Relaxed surfaces of SnO2 (Pbcn)

Miller indices refer to the conventional cell with roughly a = 4.7 Å, b = 5.7 Å, c = 10.5 Å. A slab's termination, or an adsorbate's site, needn't be the most stable one. Unless it was free, the lattice is the bulk crystal's, which may come from another functional.

A (110) slab (48 O and 24 Sn atoms), relaxed in r2SCAN:
72
Lattice="7.4418 0 0 0 10.5757 0 0 0 25.1446" pbc="T T F"
O 0.953 6.307 7.145
O 4.674 9.557 7.145
O 5.655 6.966 7.88
O 1.934 8.898 7.88
Sn 0.078 7.831 7.979
Sn 3.799 8.032 7.979
O 6.02 1.708 8.209
O 2.299 3.58 8.209
O 3.348 6.179 8.611
O 7.069 9.684 8.611
Sn 5.145 0.06 8.796
Sn 1.424 5.228 8.796
O 3.22 0.867 8.997
O 6.941 4.421 8.997
Sn 5.158 5.346 9.063
Sn 1.437 10.518 9.063
O 0.616 7.012 9.737
O 4.337 8.852 9.737
O 0.915 1.716 9.867
Sn 6.501 2.589 9.936
Sn 2.78 2.698 9.936
O 4.635 3.572 9.867
O 5.695 0.821 10.7
O 1.974 4.467 10.7
O 5.368 6.236 10.841
O 1.647 9.627 10.841
O 2.707 7.059 11.638
Sn 0.791 7.901 11.567
Sn 4.512 7.963 11.567
O 6.428 8.804 11.638
O 3.03 1.759 11.789
O 6.751 3.529 11.789
O 0.334 6.146 12.47
O 4.055 9.717 12.47
Sn 2.207 0 12.572
Sn 5.928 0 12.572
Sn 2.207 5.288 12.572
Sn 5.928 5.288 12.572
O 0.359 0.859 12.674
O 4.08 4.429 12.674
O 5.105 7.046 13.356
O 1.384 8.817 13.356
O 5.428 1.771 13.507
O 1.707 3.516 13.507
Sn 7.344 2.613 13.578
Sn 3.623 2.675 13.578
O 2.767 0.948 14.303
O 6.488 4.339 14.303
O 2.44 6.109 14.444
O 6.161 9.754 14.444
Sn 1.634 7.877 15.208
Sn 5.355 7.986 15.208
O 7.22 7.004 15.278
O 3.5 8.86 15.278
O 0.077 1.724 15.408
O 3.798 3.564 15.408
Sn 2.977 0.058 16.082
Sn 6.698 5.23 16.082
O 4.915 6.155 16.148
O 1.194 9.708 16.148
Sn 2.99 5.348 16.349
Sn 6.711 10.516 16.349
O 4.787 0.892 16.533
O 1.066 4.396 16.533
O 2.115 6.996 16.936
O 5.836 8.868 16.936
Sn 0.615 2.544 17.166
Sn 4.336 2.744 17.166
O 2.48 1.678 17.264
O 6.201 3.61 17.264
O 7.182 1.019 18
O 3.461 4.269 18

A (011) slab (48 O and 24 Sn atoms), relaxed in r2SCAN:
72
Lattice="4.7133 0 0 0 12.0421 0 0 0 29.0367" pbc="T T F"
O 3.077 10.083 7.039
O 3.823 7.09 7.133
O 3.044 1.158 7.306
O 3.417 4.132 7.416
Sn 2.547 8.401 7.918
Sn 4.538 5.567 8.19
Sn 2.378 11.561 8.209
Sn 2.479 2.704 8.439
O 1.407 6.879 8.802
O 1.203 9.872 8.779
O 1.258 1.023 9.121
O 1.054 4.067 9.107
O 3.422 8.351 9.753
O 3.685 11.395 9.776
O 3.711 5.521 10.041
O 3.637 2.515 10.099
Sn 0.03 9.745 10.42
Sn 0.023 0.872 10.723
Sn 2.327 6.877 10.716
Sn 0.035 4.031 11.007
O 1.105 11.257 11.359
O 1.022 8.27 11.452
O 1.053 2.386 11.676
O 1.3 5.433 11.751
O 3.673 9.713 12.221
O 3.413 0.726 12.304
O 3.369 6.882 12.515
O 3.462 3.904 12.603
Sn 2.38 11.105 12.937
Sn 2.393 2.25 13.247
Sn 0.004 8.259 13.256
Sn 2.387 5.424 13.573
O 1.309 0.593 13.886
O 1.352 9.656 13.981
O 1.364 3.758 14.208
O 1.081 6.819 14.286
O 3.721 2.102 14.829
O 3.438 11.082 14.751
O 3.709 8.246 15.055
O 3.666 5.267 15.151
Sn 0.031 0.436 15.464
Sn 0.036 3.61 15.79
Sn 2.361 9.643 15.78
Sn 0.023 6.797 16.1
O 1.106 1.956 16.434
O 1.012 11.02 16.522
O 1.056 5.134 16.733
O 1.317 8.189 16.815
O 3.657 0.426 17.286
O 3.41 3.473 17.36
O 3.378 9.632 17.584
O 3.462 6.645 17.677
Sn 2.392 1.828 18.03
Sn 2.379 4.987 18.314
Sn 4.684 11.025 18.321
Sn 2.387 8.157 18.617
O 1.28 3.345 18.937
O 1.355 0.339 18.996
O 1.328 6.507 19.261
O 1.065 9.551 19.283
O 3.411 1.793 19.93
O 3.615 4.837 19.916
O 3.764 11.023 20.234
O 3.559 8.03 20.258
Sn 0.123 3.155 20.598
Sn 2.181 0.293 20.846
Sn 0.021 6.341 20.827
Sn 0.191 9.501 21.119
O 1.061 1.728 21.621
O 0.687 4.701 21.731
O 1.466 10.812 21.903
O 0.72 7.819 21.998

A (100) slab (48 O and 24 Sn atoms), relaxed in r2SCAN:
72
Lattice="5.7589 0 0 0 10.5757 0 0 0 28.2054" pbc="T T F"
O 0.564 3.768 6.993
O 5.195 9.056 6.993
O 1.443 0.904 7.184
O 4.316 6.192 7.184
Sn 1.592 2.587 8.231
Sn 5.7 5.202 8.187
Sn 4.167 7.875 8.231
Sn 0.058 10.49 8.187
O 0.035 1.737 9.248
O 5.724 7.025 9.248
O 1.563 4.407 9.278
O 4.196 9.695 9.278
O 3.017 1.783 9.481
O 4.41 4.362 9.524
O 2.742 7.071 9.481
O 1.349 9.65 9.524
Sn 4.617 2.632 10.607
Sn 2.885 5.287 10.551
Sn 1.142 7.92 10.607
Sn 2.874 10.575 10.551
O 4.396 0.874 11.625
O 1.363 6.162 11.625
O 3.1 3.542 11.672
O 2.658 8.83 11.672
O 0.218 3.518 11.85
O 5.54 8.806 11.85
O 1.531 0.875 11.872
O 4.228 6.163 11.872
Sn 1.791 2.631 12.928
Sn 0.005 5.274 12.923
Sn 3.968 7.919 12.928
Sn 5.754 10.561 12.923
O 0.22 1.742 13.996
O 1.552 4.396 13.961
O 5.538 7.03 13.996
O 4.207 9.684 13.961
O 3.1 1.742 14.21
O 4.431 4.396 14.244
O 2.659 7.03 14.21
O 1.328 9.684 14.244
Sn 4.671 2.631 15.278
Sn 2.885 5.274 15.283
Sn 1.088 7.919 15.278
Sn 2.874 10.561 15.283
O 4.41 0.875 16.333
O 1.349 6.163 16.333
O 3.098 3.518 16.356
O 2.661 8.806 16.356
O 0.221 3.542 16.534
O 5.538 8.83 16.534
O 1.516 0.874 16.581
O 4.243 6.162 16.581
Sn 1.738 2.632 17.599
Sn 4.021 7.92 17.599
Sn 0.005 5.287 17.654
Sn 5.754 10.575 17.654
O 0.137 1.783 18.724
O 1.53 4.362 18.682
O 5.622 7.071 18.724
O 4.229 9.65 18.682
O 4.443 4.407 18.927
O 1.316 9.695 18.927
O 2.915 1.737 18.958
O 2.844 7.025 18.958
Sn 4.472 2.587 19.975
Sn 2.821 5.202 20.018
Sn 1.287 7.875 19.975
Sn 2.938 10.49 20.018
O 4.322 0.904 21.022
O 1.437 6.192 21.022
O 3.443 3.768 21.213
O 2.316 9.056 21.213

A (112) slab (64 O and 32 Sn atoms), relaxed in r2SCAN:
96
Lattice="7.4418 0 0 -1.4714 12.8476 0 0 0 26.3928" pbc="T T F"
O 5.344 1.224 7.167
O 2.454 11.61 7.52
O -0.208 10.469 7.62
O 3.951 4.059 7.654
O 5.565 8.081 8.015
O 2.862 6.922 8.13
O 2.474 1.411 8.183
Sn 0.679 12.143 8.177
Sn 4.172 12.377 8.175
O 0.216 0.214 8.293
Sn 4.386 2.333 8.508
O 1.168 4.268 8.677
Sn 3.749 8.558 8.746
Sn -0.194 8.823 8.724
Sn 0.709 2.189 8.785
O 6.346 3.132 8.934
Sn 3.078 5.154 9.042
O 4.537 10.529 9.057
O 1.815 9.254 9.324
Sn 6.807 5.054 9.372
O 0.176 6.912 9.634
O 4.944 0.641 9.727
O 4.991 5.724 9.881
O 3.514 3.343 10.186
O 0.836 11.997 10.19
O -0.518 9.602 10.577
O 4.273 8.427 10.711
O 0.877 1.92 10.767
O 2.612 6.015 10.94
Sn 1.421 10.206 11.133
Sn 5.089 10.275 11.107
O -0.05 4.785 11.284
O 5.562 12.258 11.339
O 3.217 11.08 11.485
Sn 5.164 0.258 11.697
Sn 4.448 6.61 11.677
Sn 0.796 6.663 11.659
Sn 1.468 0.186 11.756
O 5.674 2.266 11.895
O 3.302 1.065 12.081
Sn 3.748 3.074 12.178
O 1.629 8.463 12.152
Sn 0.05 3.026 12.333
O 6.342 7.204 12.311
O 4.598 4.86 12.747
O 0.573 11.296 12.685
O 1.942 3.674 12.913
O 5.334 9.948 13.107
O 0.594 1.25 13.286
O 3.986 7.524 13.48
O 1.33 6.338 13.646
O 3.883 12.75 13.708
O -0.414 3.994 14.082
Sn 5.878 8.172 14.06
O 4.299 2.735 14.241
Sn 2.18 8.124 14.214
O 2.626 10.133 14.312
O 0.254 8.932 14.498
Sn 4.46 11.012 14.637
Sn 5.132 4.535 14.734
Sn 1.48 4.588 14.715
Sn 0.764 10.94 14.696
O 2.711 0.118 14.907
O 5.978 6.413 15.109
O -1.105 11.787 15.054
Sn 0.839 0.923 15.286
Sn 4.507 0.992 15.26
O 3.316 5.183 15.452
O 5.051 9.278 15.626
O 1.655 2.771 15.682
O 6.446 1.596 15.816
O 2.414 7.855 16.206
O 3.621 12.049 16.203
O 0.937 5.474 16.512
O 0.984 10.557 16.666
O 5.752 4.286 16.759
Sn 6.563 6.144 17.021
O 4.113 1.944 17.069
O 1.391 0.669 17.335
Sn 2.85 6.044 17.351
O -0.418 8.066 17.458
Sn 2.178 2.64 17.647
Sn 5.219 9.009 17.608
Sn 6.122 2.375 17.669
O 4.76 6.93 17.716
Sn 1.542 8.865 17.885
O 5.712 10.984 18.099
O 3.454 9.787 18.21
Sn 0.284 11.669 18.217
Sn 3.778 11.903 18.216
O 3.066 4.276 18.263
O 0.363 3.117 18.377
O 1.977 7.139 18.739
O 6.136 0.729 18.773
O 2.003 12.436 18.873
O 0.584 9.974 19.225
